Relaxed structures: Cmcm BaZnOS(010) on I-42d CuGaS2(101)

4 cells of BaZnOS(010) on 3 of CuGaS2(101), with [201] along [1-3-1]; the film is strained by +1.2% and −3.8% in the plane and +0.6% along its normal. The learned potential PET-MAD placed the film on the substrate, for up to three pairs of terminations. DFT then relaxed up to 6 Å on each side of the interface, with the rest of the substrate held and the rest of the film rigid, and the same atoms of each slab alone.

The interface (24 Ba, 30 Cu, 30 Ga, 24 O, 84 S and 24 Zn atoms), relaxed in r2SCAN+rVV10:
216
Lattice="7.9583 5.8653 0 -7.9583 5.8653 0 0 0 56" pbc="T T F"
S -6.631 5.031 6.942
S -1.326 5.031 6.942
S 3.98 5.031 6.942
S 1.266 2.735 7.929
S -1.387 8.601 7.929
S 3.919 8.601 7.929
Ga -5.686 6.636 8.067
Ga -0.381 6.636 8.067
Ga 4.925 6.636 8.067
Ga -2.661 4.394 8.621
Ga 2.645 4.394 8.621
Ga -0.008 10.259 8.621
S -3.904 6.236 9.35
S 1.401 6.236 9.35
S 6.707 6.236 9.35
Cu 0.099 2.175 9.81
Cu -2.554 8.04 9.81
Cu 2.752 8.04 9.81
S -1.339 3.873 10.451
S 3.967 3.873 10.451
S 1.314 9.738 10.451
Cu -5.339 5.646 11.032
Cu -0.033 5.646 11.032
Cu 5.272 5.646 11.032
S 1.327 1.569 11.644
S -1.326 7.435 11.644
S 3.98 7.435 11.644
Ga -2.653 3.332 12.234
Ga 2.653 3.332 12.234
Ga 0 9.197 12.234
S -3.982 5.098 12.825
S 1.324 5.098 12.825
S 6.629 5.098 12.825
Ga 0 0.999 13.416
Ga -2.653 6.865 13.416
Ga 2.653 6.865 13.416
S -1.326 2.767 14.01
S -3.979 8.632 14.01
S 1.326 8.632 14.01
Cu -5.306 4.532 14.599
Cu 0 4.532 14.599
Cu 5.306 4.532 14.599
S -6.629 6.298 15.191
S -1.324 6.298 15.191
S 3.982 6.298 15.191
Cu -2.653 2.199 15.783
Cu 2.653 2.199 15.783
Cu 0 8.065 15.783
S -3.979 3.964 16.372
S 1.326 3.964 16.372
S -1.326 9.83 16.372
Ga -2.653 5.732 16.965
Ga 2.653 5.732 16.965
Ga 0 11.597 16.965
S -1.329 1.633 17.557
S -3.982 7.498 17.557
S 1.324 7.498 17.557
Ga 0 3.399 18.148
Ga -2.653 9.264 18.148
Ga 2.653 9.264 18.148
S -6.632 5.166 18.742
S -1.326 5.166 18.742
S 3.979 5.166 18.742
Cu -5.306 6.931 19.331
Cu 0 6.932 19.331
Cu 5.306 6.931 19.331
S 1.329 2.832 19.923
S -1.324 8.698 19.923
S 3.982 8.698 19.923
Cu -2.653 4.599 20.514
Cu 2.653 4.599 20.514
Cu 0 10.464 20.514
S -3.979 6.364 21.104
S 1.326 6.364 21.104
S 6.632 6.364 21.104
Ga 0 2.266 21.697
Ga -2.653 8.131 21.697
Ga 2.653 8.131 21.697
S -1.329 4.032 22.289
S 3.977 4.032 22.289
S 1.324 9.898 22.289
Ga -5.306 5.798 22.88
Ga 0 5.798 22.88
Ga 5.306 5.799 22.88
S 1.326 1.701 23.474
S -1.326 7.566 23.474
S 3.979 7.566 23.474
Cu -2.653 3.466 24.063
Cu 2.653 3.466 24.063
Cu 0 9.331 24.063
S 1.367 5.247 24.624
S 6.64 5.233 24.648
S -3.974 5.257 24.643
Cu 0.045 1.1 25.283
Cu -2.591 6.979 25.301
Cu 2.685 7.005 25.281
S -1.28 2.894 25.802
S -3.984 8.721 25.788
S 1.323 8.761 25.836
Ga 0.067 4.648 26.394
Ga 5.298 4.621 26.388
Ga -5.369 4.7 26.362
S -1.151 6.474 27.017
S 3.993 6.389 27.056
S -6.72 6.391 27.159
Ga -2.596 2.295 27.571
Ga 2.662 2.285 27.582
Ga 0.162 8.225 27.744
S -3.906 4.13 27.994
S 1.434 4.138 28.156
S -1.345 9.959 28.186
Cu -2.869 6.063 28.27
Cu 2.803 5.865 28.965
Cu 7.739 5.955 28.952
S -4.067 7.56 29.352
S -1.62 1.816 29.539
Cu -0.23 3.516 29.462
Cu 4.838 3.709 29.485
S 1.449 7.671 29.548
Cu 2.761 9.411 29.72
S 3.777 4.971 31.03
S -0.227 4.895 31.243
S -0.125 10.791 31.16
S -4.217 4.806 31.332
Zn 1.801 4.854 32.331
Zn 5.808 4.891 32.291
Ba -0.174 7.83 32.268
Ba 3.807 7.772 32.336
Ba -0.21 1.922 32.403
Zn -2.189 4.824 32.403
Zn -6.2 4.854 32.441
Ba -4.205 7.78 32.376
O 1.836 6.329 33.636
O -2.216 9.26 33.587
O -2.175 3.368 33.724
O 1.833 3.389 33.654
O -6.187 6.337 33.74
O -2.212 6.333 33.665
O 5.755 6.321 33.667
O 1.72 9.238 33.72
Zn -2.182 7.81 34.936
Zn -2.201 1.905 35.007
Zn 1.799 1.948 35.009
Ba -4.189 4.851 35.026
Ba -0.201 4.868 35.004
Ba 3.789 4.862 35.013
Zn 1.779 7.766 34.978
Ba -0.209 10.72 35.035
S -0.2 1.939 36.194
S -4.159 7.806 36.182
S -0.217 7.781 36.177
S 3.766 7.778 36.197
S -6.172 4.859 37.608
S -2.193 4.859 37.608
S 1.786 4.859 37.608
S 5.766 4.859 37.608
Ba -2.193 1.926 38.758
Ba 1.787 1.926 38.758
Zn -4.182 4.859 38.818
Zn -0.203 4.859 38.818
Zn 3.776 4.859 38.818
Ba -2.192 7.791 38.758
Ba 1.787 7.791 38.758
Zn -0.203 10.724 38.818
O -0.203 0.46 40.119
O -4.183 3.393 40.12
O -0.203 3.393 40.12
O 3.776 3.393 40.12
O -4.182 6.325 40.119
O -0.203 6.325 40.119
O 3.776 6.325 40.119
O -0.203 9.258 40.12
Zn -0.203 1.926 41.42
Zn -4.182 7.792 41.42
Zn -0.203 7.792 41.42
Zn 3.776 7.792 41.42
Ba -6.172 4.859 41.48
Ba -2.193 4.859 41.48
Ba 1.786 4.859 41.48
Ba 5.766 4.859 41.48
S -2.192 1.926 42.63
S 1.787 1.926 42.63
S -2.192 7.791 42.63
S 1.787 7.791 42.63
S -4.182 4.859 44.067
S -0.203 4.859 44.067
S 3.776 4.859 44.067
S -0.203 10.724 44.067
Ba -0.2 1.927 45.24
Ba -4.179 7.792 45.24
Ba -0.199 7.792 45.24
Ba 3.78 7.792 45.24
Zn -6.172 4.858 45.252
Zn -2.193 4.858 45.252
Zn 1.786 4.858 45.252
Zn 5.765 4.858 45.252
O -2.197 3.409 46.571
O 1.782 3.409 46.571
O -6.174 6.3 46.581
O -2.195 6.3 46.581
O 1.785 6.3 46.581
O 5.764 6.3 46.581
O -2.197 9.274 46.571
O 1.782 9.274 46.571
Zn -2.195 1.925 47.9
Zn 1.784 1.925 47.9
Ba -4.181 4.857 47.858
Ba -0.202 4.857 47.858
Ba 3.777 4.857 47.858
Zn -2.195 7.791 47.9
Zn 1.784 7.791 47.9
Ba -0.202 10.722 47.858
S -0.205 1.927 49.073
S -4.184 7.792 49.073
S -0.205 7.792 49.073
S 3.775 7.792 49.073

The strained slab of Cmcm BaZnOS(010) alone (24 Ba, 24 O, 24 S and 24 Zn atoms), relaxed in r2SCAN+rVV10:
96
Lattice="7.9583 5.8653 0 -7.9583 5.8653 0 0 0 32" pbc="T T F"
S -4.18 4.86 7.061
S -0.201 4.865 7.061
S 3.777 4.862 7.059
S -0.2 10.729 7.061
Zn -6.17 4.861 8.232
Zn -2.192 4.862 8.231
Zn 1.788 4.861 8.231
Zn 5.766 4.863 8.23
Ba -0.2 1.93 8.276
Ba -4.18 7.793 8.276
Ba -0.201 7.795 8.278
Ba 3.778 7.792 8.275
O -2.189 3.373 9.555
O 1.789 3.37 9.553
O -6.172 6.348 9.558
O -2.194 6.35 9.557
O 1.789 6.349 9.561
O 5.763 6.35 9.559
O -2.19 9.237 9.553
O 1.788 9.235 9.553
Zn -2.191 1.93 10.884
Zn 1.789 1.929 10.884
Ba -4.177 4.862 10.884
Ba -0.2 4.862 10.883
Ba 3.781 4.863 10.882
Zn -2.191 7.795 10.884
Zn 1.789 7.795 10.885
Ba -0.2 10.728 10.882
S -0.2 1.928 12.074
S -4.18 7.794 12.074
S -0.201 7.794 12.072
S 3.779 7.794 12.075
S -6.169 4.862 13.476
S -2.19 4.862 13.476
S 1.789 4.862 13.476
S 5.769 4.862 13.476
Ba -2.19 1.929 14.626
Ba 1.79 1.929 14.626
Ba -2.19 7.794 14.626
Ba 1.79 7.794 14.626
Zn -4.179 4.862 14.686
Zn -0.2 4.862 14.686
Zn 3.779 4.862 14.686
Zn -0.2 10.727 14.686
O -0.2 0.463 15.987
O -4.18 3.396 15.988
O -0.2 3.396 15.988
O 3.779 3.396 15.988
O -4.179 6.328 15.987
O -0.2 6.328 15.987
O 3.779 6.328 15.987
O -0.201 9.261 15.988
Zn -0.2 1.929 17.289
Ba -6.169 4.862 17.348
Ba -2.19 4.862 17.348
Ba 1.789 4.862 17.348
Ba 5.769 4.862 17.348
Zn -4.179 7.795 17.289
Zn -0.2 7.795 17.289
Zn 3.779 7.795 17.289
S -2.19 1.929 18.498
S 1.79 1.929 18.498
S -2.19 7.794 18.498
S 1.79 7.794 18.498
S -4.179 4.862 19.936
S -0.2 4.862 19.936
S 3.779 4.862 19.936
S -0.2 10.727 19.936
Ba -0.197 1.93 21.108
Zn -6.169 4.861 21.12
Zn -2.19 4.861 21.12
Zn 1.789 4.861 21.12
Zn 5.768 4.861 21.12
Ba -4.176 7.795 21.108
Ba -0.197 7.795 21.108
Ba 3.782 7.795 21.108
O -2.194 3.412 22.439
O 1.785 3.412 22.439
O -6.171 6.303 22.449
O -2.192 6.303 22.449
O 1.788 6.303 22.449
O 5.767 6.303 22.449
O -2.194 9.277 22.439
O 1.785 9.277 22.439
Ba -4.178 4.86 23.726
Ba -0.199 4.86 23.726
Ba 3.78 4.86 23.726
Ba -0.199 10.725 23.726
Zn -2.192 1.928 23.768
Zn 1.787 1.928 23.768
Zn -2.192 7.794 23.768
Zn 1.787 7.794 23.768
S -0.202 1.93 24.941
S -4.181 7.795 24.941
S -0.202 7.795 24.941
S 3.778 7.795 24.941

The interface (24 Ba, 30 Cu, 30 Ga, 24 O, 84 S and 24 Zn atoms), relaxed in r2SCAN+rVV10:
216
Lattice="7.9583 5.8653 0 -7.9583 5.8653 0 0 0 56" pbc="T T F"
S -1.647 1.563 6.922
S -4.299 7.428 6.922
S 1.006 7.428 6.922
Cu -0.073 0.267 7.476
Cu -2.726 6.132 7.476
Cu 2.58 6.132 7.476
Cu -0.305 2.854 8.129
Cu -2.958 8.719 8.129
Cu 2.348 8.719 8.129
S -6.537 4.95 8.428
S -1.231 4.95 8.428
S 4.074 4.95 8.428
Ga -5.22 6.821 8.88
Ga 0.085 6.821 8.88
Ga 5.391 6.821 8.88
S 1.361 2.685 9.585
S -1.292 8.55 9.585
S 4.013 8.55 9.585
Ga -2.66 4.486 10.174
Ga 2.645 4.486 10.174
Ga -0.008 10.351 10.174
S -3.987 6.245 10.759
S 1.318 6.245 10.759
S 6.624 6.245 10.759
Cu 0.001 2.138 11.336
Cu -2.652 8.004 11.336
Cu 2.654 8.004 11.336
S -1.324 3.899 11.936
S 3.982 3.899 11.936
S 1.329 9.764 11.936
Cu -5.306 5.665 12.527
Cu 0 5.665 12.527
Cu 5.306 5.665 12.527
S 1.326 1.565 13.116
S -1.326 7.43 13.116
S 3.979 7.43 13.116
Ga -2.653 3.332 13.71
Ga 2.653 3.332 13.71
Ga 0 9.197 13.71
S -3.982 5.098 14.302
S 1.324 5.098 14.302
S 6.629 5.098 14.302
Ga 0 0.999 14.893
Ga -2.653 6.865 14.893
Ga 2.653 6.865 14.893
S -1.326 2.767 15.487
S -3.979 8.632 15.487
S 1.326 8.632 15.487
Cu -5.306 4.532 16.076
Cu 0 4.532 16.076
Cu 5.306 4.532 16.076
S -6.629 6.298 16.668
S -1.324 6.298 16.668
S 3.982 6.298 16.668
Cu -2.653 2.199 17.259
Cu 2.653 2.199 17.259
Cu 0 8.065 17.259
S -3.979 3.964 17.848
S 1.326 3.964 17.848
S -1.326 9.83 17.848
Ga -2.653 5.732 18.442
Ga 2.653 5.732 18.442
Ga 0 11.597 18.442
S -1.329 1.633 19.033
S -3.982 7.498 19.033
S 1.324 7.498 19.033
Ga 0 3.399 19.625
Ga -2.653 9.264 19.625
Ga 2.653 9.264 19.625
S -6.632 5.166 20.219
S -1.326 5.166 20.219
S 3.979 5.166 20.219
Cu -5.306 6.931 20.808
Cu 0 6.932 20.808
Cu 5.306 6.931 20.808
S 1.329 2.832 21.399
S -1.324 8.698 21.399
S 3.982 8.698 21.399
Cu -2.653 4.599 21.991
Cu 2.653 4.599 21.991
Cu 0 10.464 21.991
S -3.979 6.364 22.58
S 1.326 6.364 22.58
S 6.632 6.364 22.58
Ga 0 2.266 23.174
Ga -2.653 8.131 23.174
Ga 2.653 8.131 23.174
S -1.329 4.032 23.765
S 3.977 4.032 23.765
S 1.324 9.898 23.765
Ga -5.312 5.809 24.333
Ga 0.004 5.786 24.349
Ga 5.303 5.807 24.349
S -1.322 7.542 24.947
S 3.995 7.588 24.946
S 1.323 1.706 24.961
Cu -0.026 9.324 25.513
Cu -2.555 3.43 25.626
Cu 2.693 3.445 25.559
S -3.964 5.211 26.064
S 1.312 5.184 26.114
S 6.677 5.272 26.099
Cu 2.581 6.994 26.631
Cu 0.001 1.185 26.77
Cu -2.569 6.894 26.758
S -3.84 8.733 27.248
S 1.275 8.761 27.303
S -1.316 2.905 27.5
Ga -5.419 4.783 27.743
Ga 5.312 4.75 27.837
Ga 0.089 4.692 27.991
S 3.874 6.394 28.39
S -6.608 6.504 28.536
S -1.346 6.352 28.605
Ga 2.786 2.333 28.997
Ga -3.038 2.408 28.962
Ga -0.166 8.245 28.989
S -4.178 4.24 29.51
S 1.715 4.261 29.566
S -1.36 10.078 29.647
S -3.765 7.621 31.028
S 0.516 7.64 31.189
S 0.356 1.791 31.374
S 4.601 7.64 31.352
Ba 4.383 4.692 32.157
Zn -1.614 7.695 32.258
Ba 0.432 10.64 32.281
Zn 2.359 1.801 32.424
Ba 0.424 4.692 32.375
Ba -3.546 4.759 32.439
Zn 2.522 7.699 32.355
Zn -1.487 1.804 32.577
O -1.633 9.173 33.541
O -1.595 6.246 33.61
O 2.432 6.213 33.633
O 2.48 3.304 33.688
O -5.499 6.21 33.746
O 2.416 9.161 33.659
O -1.571 3.317 33.814
O 6.39 6.198 33.826
Zn -5.551 4.729 35.01
Zn -1.557 4.814 35.026
Zn 2.466 4.77 34.965
Ba -3.564 7.695 35.036
Ba 0.439 7.682 34.971
Zn -1.593 10.547 34.978
Ba 0.444 1.801 35.087
Ba 4.428 7.658 35.072
S 4.407 4.723 36.235
S -3.553 4.763 36.218
S 0.456 4.794 36.179
S 0.415 10.552 36.194
S -1.557 1.81 37.628
S 2.423 1.81 37.628
S -1.557 7.675 37.628
S 2.423 7.675 37.628
Zn 0.433 1.809 38.838
Ba -5.536 4.742 38.778
Ba -1.556 4.742 38.778
Ba 2.423 4.742 38.778
Ba 6.402 4.742 38.778
Zn -3.546 7.675 38.838
Zn 0.433 7.675 38.838
Zn 4.412 7.675 38.838
O 0.433 0.343 40.139
O -3.546 3.276 40.139
O 0.433 3.276 40.139
O 4.412 3.276 40.139
O -3.546 6.208 40.139
O 0.433 6.208 40.139
O 4.412 6.208 40.139
O 0.433 9.141 40.139
Zn -3.546 4.742 41.44
Zn 0.433 4.742 41.44
Zn 4.413 4.742 41.44
Zn 0.433 10.607 41.44
Ba -1.556 1.81 41.5
Ba 2.423 1.81 41.5
Ba -1.556 7.675 41.5
Ba 2.423 7.675 41.5
S -5.535 4.742 42.65
S -1.556 4.742 42.65
S 2.423 4.742 42.65
S 6.402 4.742 42.65
S 0.433 1.81 44.087
S -3.546 7.675 44.087
S 0.433 7.675 44.087
S 4.412 7.675 44.087
Zn -1.557 1.809 45.271
Zn 2.422 1.809 45.271
Ba -3.542 4.743 45.259
Ba 0.437 4.743 45.259
Ba 4.416 4.743 45.259
Zn -1.557 7.674 45.271
Zn 2.422 7.674 45.271
Ba 0.437 10.608 45.259
O -1.558 3.25 46.601
O 2.421 3.25 46.601
O -5.54 6.224 46.59
O -1.561 6.224 46.59
O 2.418 6.224 46.59
O 6.398 6.224 46.59
O -1.558 9.116 46.601
O 2.421 9.116 46.601
Ba 0.434 1.808 47.877
Zn -5.538 4.741 47.92
Zn -1.559 4.741 47.92
Zn 2.42 4.741 47.92
Zn 6.399 4.741 47.92
Ba -3.545 7.673 47.877
Ba 0.434 7.673 47.877
Ba 4.413 7.673 47.877
S -3.548 4.743 49.092
S 0.432 4.743 49.092
S 4.411 4.743 49.092
S 0.432 10.608 49.092
